Relaxed structures from a DFT study of an adlayer of C6H6 on Al-terminated γ-TiAl(110)

They can include metastable forms and reference structures, such as a clean host or a free molecule. Learned potentials proposed many of the starting structures, and made any amorphous part.

A slab (Al64C48H48Ti48), relaxed in rev-vdW-DF2 with the first 64 atoms held:
208
Lattice="13.8647 0 0 -4.3372 13.1689 0 0 0 27.5" pbc="T T F"
Al 5.795 0.823 6
Al 12.727 0.823 6
Al 3.519 2.469 6
Al 10.452 2.469 6
Al 1.244 4.115 6
Al 8.177 4.115 6
Al -1.031 5.761 6
Al 5.901 5.761 6
Al 3.626 7.407 6
Al 10.559 7.407 6
Al 1.351 9.054 6
Al 8.283 9.054 6
Al -0.924 10.7 6
Al 6.008 10.7 6
Al -3.2 12.346 6
Al 3.733 12.346 6
Ti 3.466 0 7.404
Ti 10.399 0 7.404
Ti 1.191 1.646 7.404
Ti 8.123 1.646 7.404
Ti -1.084 3.292 7.404
Ti 5.848 3.292 7.404
Ti 3.573 4.938 7.404
Ti 10.505 4.938 7.404
Ti 1.298 6.584 7.404
Ti 8.23 6.584 7.404
Ti -0.978 8.23 7.404
Ti 5.955 8.23 7.404
Ti -3.253 9.877 7.404
Ti 3.679 9.877 7.404
Ti 1.404 11.523 7.404
Ti 8.337 11.523 7.404
Al 5.795 0.823 8.808
Al 12.727 0.823 8.808
Al 3.519 2.469 8.808
Al 10.452 2.469 8.808
Al 1.244 4.115 8.808
Al 8.177 4.115 8.808
Al -1.031 5.761 8.808
Al 5.901 5.761 8.808
Al 3.626 7.407 8.808
Al 10.559 7.407 8.808
Al 1.351 9.054 8.808
Al 8.283 9.054 8.808
Al -0.924 10.7 8.808
Al 6.008 10.7 8.808
Al -3.2 12.346 8.808
Al 3.733 12.346 8.808
Ti 3.466 0 10.212
Ti 10.399 0 10.212
Ti 1.191 1.646 10.212
Ti 8.123 1.646 10.212
Ti -1.084 3.292 10.212
Ti 5.848 3.292 10.212
Ti 3.573 4.938 10.212
Ti 10.505 4.938 10.212
Ti 1.298 6.584 10.212
Ti 8.23 6.584 10.212
Ti -0.978 8.23 10.212
Ti 5.955 8.23 10.212
Ti -3.253 9.877 10.212
Ti 3.679 9.877 10.212
Ti 1.404 11.523 10.212
Ti 8.337 11.523 10.212
Al 5.8 0.788 11.623
Al 12.733 0.787 11.624
Al 3.515 2.488 11.599
Al 10.447 2.489 11.597
Al 1.256 4.137 11.625
Al 8.189 4.138 11.624
Al -1.044 5.766 11.65
Al 5.888 5.768 11.647
Al 3.632 7.372 11.624
Al 10.563 7.372 11.624
Al 1.347 9.073 11.598
Al 8.279 9.073 11.6
Al -0.911 10.722 11.625
Al 6.02 10.722 11.625
Al -3.212 12.352 11.648
Al 3.72 12.351 11.65
Ti 1.151 1.699 12.875
Ti 8.082 1.699 12.872
Ti -1.018 8.283 12.873
Ti 5.914 8.284 12.876
Ti 3.533 0.021 12.957
Ti 10.466 0.023 12.957
Ti 5.82 3.295 12.956
Ti 12.751 3.292 12.956
Ti 1.364 6.608 12.957
Ti 8.296 6.606 12.957
Ti 3.651 9.877 12.956
Ti 10.585 9.88 12.956
Ti 3.548 4.828 13.209
Ti 10.482 4.826 13.215
Ti 1.383 11.412 13.216
Ti 8.314 11.413 13.21
Al 3.444 2.281 14.343
Al 10.374 2.279 14.339
Al 1.274 8.865 14.338
Al 8.208 8.866 14.343
Al 0.995 4.128 14.436
Al 7.929 4.122 14.441
Al 6.054 5.98 14.438
Al -1.17 10.707 14.442
Al 5.759 10.715 14.437
Al -3.044 12.568 14.441
Al -0.867 6 14.45
Al 3.904 12.595 14.457
Al 5.609 0.707 14.628
Al 12.527 0.687 14.641
Al 3.423 7.269 14.644
Al 10.368 7.286 14.632
H 3.614 4.927 15.237
H 10.554 4.94 15.233
H 1.456 11.529 15.232
H 8.381 11.513 15.236
C 3.392 3.854 15.703
C 10.34 3.861 15.687
C 1.244 10.45 15.683
C 8.158 10.44 15.701
H -0.035 1.947 16.136
H 1.57 2.743 16.145
H 8.528 2.738 16.144
H -2.21 8.546 16.148
H 4.731 8.53 16.133
H -0.565 9.323 16.142
H 6.336 9.329 16.145
H 6.886 1.964 16.154
C 1.956 3.796 16.198
C 8.908 3.794 16.195
C -0.187 10.38 16.193
C 6.723 10.382 16.197
C -1.339 6.576 16.327
C 5.6 6.562 16.317
C -3.503 13.147 16.319
C 3.422 13.164 16.334
C 6.539 0.931 16.398
C 13.483 0.917 16.396
C 4.384 7.501 16.395
C 11.307 7.514 16.397
H 5.408 3.366 16.511
H 12.364 3.365 16.47
H 10.174 9.949 16.507
H 3.269 9.952 16.461
C 11.338 3.626 16.747
H -1.698 5.579 16.659
H 5.245 5.565 16.656
C 2.244 10.21 16.741
H -3.859 12.15 16.656
H 3.063 12.166 16.662
C 4.38 3.632 16.775
C 9.147 10.215 16.773
H 2.948 0.247 17.094
H 9.86 0.273 17.146
H 7.717 6.833 17.085
H 0.767 6.852 17.124
C 1.881 0.396 17.301
C 8.788 0.411 17.336
C -0.303 6.993 17.321
C 6.65 6.981 17.295
C 1.715 4.239 17.569
C 8.681 4.228 17.572
C -0.412 10.81 17.572
C 6.483 10.825 17.569
C 6.027 0.981 17.804
C 12.995 0.982 17.81
C 3.901 7.567 17.811
C 10.804 7.568 17.806
H 0.687 4.422 17.897
H 7.657 4.41 17.912
H -1.436 10.992 17.915
H 5.455 11.009 17.898
H 4.961 1.108 18.017
H 11.934 1.113 18.04
H 2.84 7.698 18.044
H 9.74 7.697 18.025
C 4.045 3.829 18.085
C 11.016 3.81 18.062
C 1.923 10.39 18.058
C 8.813 10.411 18.083
C 1.47 0.867 18.507
C 8.354 0.87 18.539
C 2.739 4.284 18.467
C 9.715 4.263 18.461
C -0.728 7.454 18.526
C 6.243 7.454 18.502
C 0.623 10.841 18.459
C 7.508 10.867 18.467
C 0.051 0.967 18.808
C 6.93 0.96 18.818
H 11.782 3.647 18.825
C -2.15 7.547 18.814
C 4.825 7.553 18.807
H 2.691 10.225 18.818
H 4.803 3.674 18.856
H 9.572 10.254 18.853
H 2.199 1.143 19.274
H 9.069 1.143 19.32
H -0.008 7.728 19.302
H 6.974 7.731 19.266
H 9.543 4.546 19.501
H 2.556 4.576 19.503
H 0.453 11.122 19.501
H 7.326 11.158 19.503
H 6.598 1.043 19.857
H -0.262 1.061 19.852
H -2.475 7.633 19.855
H 4.514 7.648 19.851

A slab (Al64C48H48Ti48), relaxed in rev-vdW-DF2 with the first 64 atoms held:
208
Lattice="13.8647 0 0 -4.3372 13.1689 0 0 0 27.5" pbc="T T F"
Al 5.795 0.823 6
Al 12.727 0.823 6
Al 3.519 2.469 6
Al 10.452 2.469 6
Al 1.244 4.115 6
Al 8.177 4.115 6
Al -1.031 5.761 6
Al 5.901 5.761 6
Al 3.626 7.407 6
Al 10.559 7.407 6
Al 1.351 9.054 6
Al 8.283 9.054 6
Al -0.924 10.7 6
Al 6.008 10.7 6
Al -3.2 12.346 6
Al 3.733 12.346 6
Ti 3.466 0 7.404
Ti 10.399 0 7.404
Ti 1.191 1.646 7.404
Ti 8.123 1.646 7.404
Ti -1.084 3.292 7.404
Ti 5.848 3.292 7.404
Ti 3.573 4.938 7.404
Ti 10.505 4.938 7.404
Ti 1.298 6.584 7.404
Ti 8.23 6.584 7.404
Ti -0.978 8.23 7.404
Ti 5.955 8.23 7.404
Ti -3.253 9.877 7.404
Ti 3.679 9.877 7.404
Ti 1.404 11.523 7.404
Ti 8.337 11.523 7.404
Al 5.795 0.823 8.808
Al 12.727 0.823 8.808
Al 3.519 2.469 8.808
Al 10.452 2.469 8.808
Al 1.244 4.115 8.808
Al 8.177 4.115 8.808
Al -1.031 5.761 8.808
Al 5.901 5.761 8.808
Al 3.626 7.407 8.808
Al 10.559 7.407 8.808
Al 1.351 9.054 8.808
Al 8.283 9.054 8.808
Al -0.924 10.7 8.808
Al 6.008 10.7 8.808
Al -3.2 12.346 8.808
Al 3.733 12.346 8.808
Ti 3.466 0 10.212
Ti 10.399 0 10.212
Ti 1.191 1.646 10.212
Ti 8.123 1.646 10.212
Ti -1.084 3.292 10.212
Ti 5.848 3.292 10.212
Ti 3.573 4.938 10.212
Ti 10.505 4.938 10.212
Ti 1.298 6.584 10.212
Ti 8.23 6.584 10.212
Ti -0.978 8.23 10.212
Ti 5.955 8.23 10.212
Ti -3.253 9.877 10.212
Ti 3.679 9.877 10.212
Ti 1.404 11.523 10.212
Ti 8.337 11.523 10.212
Al 10.49 2.389 11.642
Al 3.641 2.533 11.633
Al 8.198 4.085 11.607
Al 5.9 5.764 11.595
Al 10.594 7.415 11.627
Al 1.29 8.991 11.622
Al 8.276 9.058 11.592
Al -1.017 10.621 11.592
Al 6 10.713 11.56
Al -3.327 12.286 11.626
Al 3.677 12.436 11.591
Al 1.328 4.235 11.656
Al -0.945 5.823 11.658
Al 3.565 7.412 11.663
Al 12.704 0.74 11.751
Al 5.832 0.908 11.821
Ti 1.338 1.763 12.834
Ti 10.56 4.894 12.835
Ti 3.627 9.996 12.846
Ti -0.93 3.279 12.922
Ti 8.249 6.561 12.878
Ti 5.927 8.297 12.874
Ti 1.195 11.482 12.919
Ti -1.043 13.025 12.855
Ti 5.891 12.932 13.133
Ti 3.686 5.058 13.182
Ti -1.021 8.284 13.177
Ti 10.473 9.778 13.189
Ti 6.016 3.489 13.287
Ti 8.161 11.345 13.299
Ti 8.405 1.846 13.395
Ti 1.218 6.639 13.588
Al 3.296 12.363 14.211
Al 3.613 2.061 14.255
Al 10.828 2.574 14.316
Al -1.188 5.526 14.32
Al 1.482 9.304 14.277
Al -3.283 12.722 14.264
Al 6.119 6.067 14.385
Al 8.042 8.778 14.393
H 7.437 3.104 14.462
Al 1.434 3.889 14.523
Al -1.136 10.818 14.543
H 6.704 11.828 14.464
Al 10.349 7.004 14.632
Al 3.87 7.881 14.624
Al 8.54 4.62 14.706
Al 5.61 10.298 14.709
Al -0.389 1.927 15.04
H 3.62 4.718 15.032
H -3.306 10.099 15.029
Al 0.61 12.821 15.039
C 4.784 4.46 15.199
C 9.396 10.363 15.215
C 5.013 3.012 15.288
C 9.151 11.806 15.3
C 0.339 7.979 15.412
H -0.738 8.366 15.371
H 5.434 12.97 15.413
C 8.828 0.423 15.46
C 0.208 6.484 15.582
C 9.375 1.827 15.685
H 1.273 6.042 15.653
H 8.556 2.499 16.013
H 10.433 4.419 16.291
C 5.658 2.497 16.433
C 5.251 5.25 16.354
C 8.964 9.572 16.377
H 3.78 10.481 16.4
H 12.674 0.222 16.54
H 5.806 1.414 16.519
C 1.185 3.497 16.538
C 9.456 4.92 16.531
H 4.859 6.256 16.487
C 9.669 6.446 16.536
H 8.638 6.882 16.498
H 5.553 7.982 16.454
C 4.522 8.417 16.528
H 9.345 8.56 16.477
C 8.527 12.315 16.462
H 1.386 1.328 16.62
H 1.753 9.342 16.645
C 4.751 9.946 16.56
C -0.829 11.166 16.556
H 3.274 0.16 16.729
C 0.992 8.549 16.665
H 0.022 10.458 16.693
C 0.585 2.096 16.783
H 0.357 4.205 16.757
C -0.242 12.571 16.83
H 2.86 12.603 16.768
C 3.806 13.159 16.752
C 10.323 1.792 16.872
H -1.196 5.309 16.944
C -0.518 6.165 16.857
H 11.137 2.518 16.981
H 3.089 4.432 17.347
H -2.66 10.156 17.425
C 6.072 3.277 17.502
C 5.863 4.664 17.452
C 8.4 10.151 17.5
C 2.23 3.792 17.569
C -1.803 10.803 17.629
C 8.182 11.537 17.553
C 10.309 6.936 17.801
H 3.284 7.011 17.797
H 10.918 7.845 17.796
C 3.923 7.9 17.803
C 8.774 0.255 17.921
C 10.011 1 17.93
H 8.525 3.442 17.928
C 9.011 4.415 17.861
C -0.301 6.95 17.946
C 0.637 8.034 17.87
C 5.286 10.384 17.877
H 5.801 11.34 17.938
C 0.128 1.967 18.198
C 0.282 12.664 18.222
H 6.133 5.297 18.3
H 6.508 2.81 18.385
H 8.169 9.517 18.358
H 5.44 0.177 18.476
H 13.161 1.308 18.469
H 7.778 12.001 18.453
H 10.618 1.04 18.837
C 2.034 3.346 18.836
H 1.07 8.45 18.782
H -0.798 6.718 18.889
C -1.542 11.197 18.903
H 4.007 13.078 18.865
C 9.299 5.08 19.006
C 10.092 6.292 18.972
C 4.222 8.495 18.982
C 5.052 9.681 19.012
C 0.85 2.576 19.172
C -0.365 11.99 19.206
H 2.747 3.595 19.626
H -2.203 10.896 19.72
H 10.517 6.675 19.904
H 3.833 8.092 19.921
H 8.999 4.665 19.972
H 5.421 10.05 19.973
H 0.579 2.452 20.223
H -0.042 12.084 20.246
